Relaxed surfaces of BaMgS2 (Pnma)

Miller indices refer to the conventional cell with roughly a = 7.2 Å, b = 4.2 Å, c = 13.4 Å. A slab's termination, or an adsorbate's site, needn't be the most stable one. Unless it was free, the lattice is the bulk crystal's, which may come from another functional.

A (001) slab (4 Ba, 4 Mg and 8 S atoms), relaxed in r2SCAN+rVV10:
16
Lattice="4.2165 0 0 0 7.0861 0 0 0 28.3847" pbc="T T F"
S 3.162 5.887 8.159
Mg 1.054 6.24 9.185
Ba 3.162 2.889 9.299
S 1.054 1.074 10.75
S 1.054 4.435 10.937
Ba 3.162 6.355 12.237
Mg 1.054 2.847 12.791
S 3.162 2.034 13.897
S 1.054 5.052 14.488
Mg 3.162 4.239 15.594
Ba 1.054 0.731 16.147
S 3.162 2.651 17.448
S 3.162 6.013 17.635
Ba 1.054 4.197 19.086
Mg 3.162 0.846 19.2
S 1.054 1.2 20.225

A (102) slab (12 Ba, 12 Mg and 24 S atoms), relaxed in r2SCAN+rVV10 with the first 16 atoms held:
48
Lattice="4.2165 0 0 0 19.4211 0 0 0 29.3235" pbc="T T F"
Ba 3.162 5.821 12.745
S 1.054 8.108 12.905
Ba 3.162 10.426 13.013
S 1.054 3.41 13.488
Mg 3.162 2.067 13.758
S 3.162 13.582 13.92
Mg 3.162 16.363 14.046
S 3.162 19.029 14.039
S 1.054 10.734 15.284
Mg 1.054 13.4 15.277
S 1.054 16.181 15.404
Mg 1.054 8.274 15.566
S 3.162 6.932 15.836
Ba 1.054 19.337 16.311
S 3.162 2.234 16.418
Ba 1.054 4.521 16.579
S 1.054 2.99 7.918
Ba 3.162 0.741 8.042
Ba 3.162 5.393 8.277
S 1.054 17.737 8.582
S 3.162 13.813 9.046
S 3.162 8.645 9.085
Mg 3.162 16.281 9.059
Mg 3.162 11.346 9.393
S 1.054 5.557 10.405
Mg 1.054 8.493 10.376
Mg 1.054 3.091 10.586
S 1.054 11.098 10.72
S 3.162 1.76 10.954
Ba 1.054 14.147 11.349
S 3.162 16.493 11.563
Ba 1.054 18.753 11.76
Ba 3.162 11.01 17.564
S 1.054 13.27 17.761
Ba 3.162 15.616 17.975
S 1.054 8.582 18.37
S 3.162 18.665 18.603
Mg 3.162 7.251 18.737
Mg 3.162 1.849 18.948
S 3.162 4.784 18.919
Mg 1.054 18.416 19.93
S 1.054 1.697 20.238
Mg 1.054 13.482 20.265
S 1.054 15.95 20.278
S 3.162 12.026 20.742
Ba 1.054 4.949 21.046
Ba 1.054 9.601 21.281
S 3.162 7.352 21.405

A (101) slab (8 Ba, 8 Mg and 16 S atoms), relaxed in r2SCAN+rVV10 with the first 12 atoms held:
32
Lattice="4.2165 0 0 0 15.0513 0 0 0 28.5153" pbc="T T F"
Ba 1.054 10.482 12.737
S 3.162 13.004 12.81
Mg 1.054 14.362 12.987
S 3.162 4.866 13.137
S 1.054 1.731 13.512
Mg 3.162 7.458 14.152
Mg 1.054 4.257 14.364
S 3.162 9.984 15.003
S 1.054 6.849 15.378
Mg 3.162 12.404 15.528
S 1.054 13.762 15.705
Ba 3.162 1.233 15.778
Mg 3.162 4.648 8.391
S 3.162 6.935 8.625
S 1.054 3.638 9.108
Mg 3.162 9.154 9.5
S 1.054 10.557 9.469
Ba 3.162 12.983 9.684
S 1.054 14.949 10.402
Ba 1.054 6.298 10.951
Ba 3.162 2.077 11.195
S 3.162 8.393 11.879
S 1.054 3.322 16.637
Ba 1.054 9.638 17.32
Ba 3.162 5.418 17.564
S 3.162 11.818 18.113
Ba 1.054 13.783 18.832
S 3.162 1.158 19.046
Mg 1.054 2.561 19.015
S 3.162 8.077 19.408
S 1.054 4.78 19.89
Mg 1.054 7.067 20.124

A (203) slab (16 Ba, 16 Mg and 32 S atoms), relaxed in r2SCAN+rVV10 with the first 18 atoms held:
64
Lattice="4.2165 0 0 0 34.018 0 0 0 27.7073" pbc="T T F"
S 1.054 10.792 12.007
S 3.162 27.654 12.934
Ba 3.162 5.345 13.432
Ba 1.054 13.787 13.354
Mg 3.162 30.389 13.455
S 1.054 2.853 13.824
S 3.162 16.066 13.791
Mg 1.054 22.166 13.808
S 3.162 33.028 13.828
Mg 3.162 1.485 13.9
S 1.054 7.585 13.917
S 3.162 20.799 13.884
S 1.054 24.641 13.879
Ba 1.054 18.306 14.275
Mg 1.054 27.281 14.252
Ba 3.162 9.864 14.353
S 1.054 30.015 14.773
S 3.162 12.859 15.7
Ba 3.162 1.175 8.017
S 3.162 28.979 8.143
S 1.054 3.359 8.229
Mg 3.162 26.679 8.329
S 1.054 32.761 8.308
Mg 3.162 31.336 8.599
Ba 3.162 5.679 8.945
S 1.054 25.796 9.206
S 3.162 8.607 10.126
Ba 1.054 28.74 10.55
Mg 3.162 11.295 10.838
Ba 3.162 20.069 10.829
Mg 1.054 3.028 10.868
S 3.162 13.749 10.981
S 1.054 17.641 11.023
S 3.162 1.657 11.062
S 1.054 5.463 11.089
S 1.054 22.208 11.147
S 3.162 30.981 11.065
Mg 3.162 16.157 11.294
Mg 1.054 8.311 11.403
Ba 3.162 24.503 11.492
Ba 1.054 33.216 11.569
Ba 3.162 24.453 16.138
Ba 1.054 33.167 16.215
Mg 3.162 15.34 16.304
Mg 1.054 7.495 16.413
S 3.162 1.443 16.561
S 3.162 18.189 16.618
S 1.054 21.994 16.645
S 1.054 26.689 16.643
S 3.162 6.01 16.685
S 1.054 9.903 16.727
Mg 3.162 20.623 16.839
Ba 1.054 3.582 16.878
Mg 1.054 12.356 16.869
Ba 3.162 28.93 17.157
S 1.054 15.044 17.581
S 3.162 31.873 18.502
Ba 1.054 17.972 18.763
Mg 1.054 26.333 19.108
S 3.162 24.909 19.399
Mg 1.054 30.99 19.378
S 3.162 20.292 19.478
S 1.054 28.69 19.564
Ba 1.054 22.476 19.69

A (101) slab (16 Ba, 16 Mg and 32 S atoms), relaxed in r2SCAN+rVV10:
64
Lattice="8.4329 0 0 0 15.0513 0 0 0 28.5639" pbc="T T F"
Ba 5.269 6.385 8.295
Ba 3.111 1.756 8.382
S 7.267 8.496 8.748
S 3.221 8.438 8.822
S 3.181 13.361 9.311
Ba 1.015 10.429 9.63
Ba 5.251 10.562 9.747
S 3.248 4.516 9.839
S 7.396 12.985 9.878
S 0.959 1.504 10.199
S 5.363 1.515 10.195
S 7.281 4.971 10.2
Mg 1.068 14.171 10.271
Mg 5.285 14.173 10.282
Mg 1.083 4.505 11.021
Mg 7.389 7.475 10.991
Mg 5.284 3.941 11.072
Mg 3.158 7.779 11.145
S 7.392 10.005 12.019
S 3.117 10.195 11.998
S 1.119 6.921 12.236
S 5.203 7.026 12.304
Ba 3.147 1.245 12.521
Ba 7.399 1.239 12.515
Mg 7.4 12.378 12.539
S 5.227 13.728 12.763
S 1.102 13.763 12.779
Mg 3.148 12.391 12.933
S 1.07 3.384 13.272
S 5.256 3.287 13.441
Ba 7.35 5.51 14.24
Ba 3.193 5.526 14.286
Ba 1.023 9.525 14.278
Ba 5.299 9.541 14.324
S 7.393 11.764 15.123
S 3.146 11.667 15.291
Mg 1.069 2.66 15.631
S 3.115 1.288 15.785
S 7.422 1.324 15.801
Mg 5.249 2.673 16.024
Ba 1.07 13.806 16.043
Ba 5.25 13.812 16.049
S 7.446 8.025 16.26
S 3.098 8.13 16.328
S 5.257 5.046 16.545
S 1.099 4.856 16.566
Mg 1.058 7.272 17.419
Mg 3.134 10.547 17.542
Mg 7.366 11.111 17.492
Mg 5.261 7.577 17.573
Mg 3.149 0.88 18.293
Mg 7.365 0.878 18.282
S 5.368 10.08 18.364
S 3.257 13.547 18.365
S 7.286 13.537 18.369
S 5.253 2.066 18.686
S 0.968 10.535 18.725
Ba 7.398 4.489 18.817
Ba 3.201 4.622 18.934
S 1.036 1.69 19.253
S 0.995 6.613 19.741
S 5.382 6.555 19.816
Ba 1.106 13.295 20.182
Ba 7.381 8.666 20.269
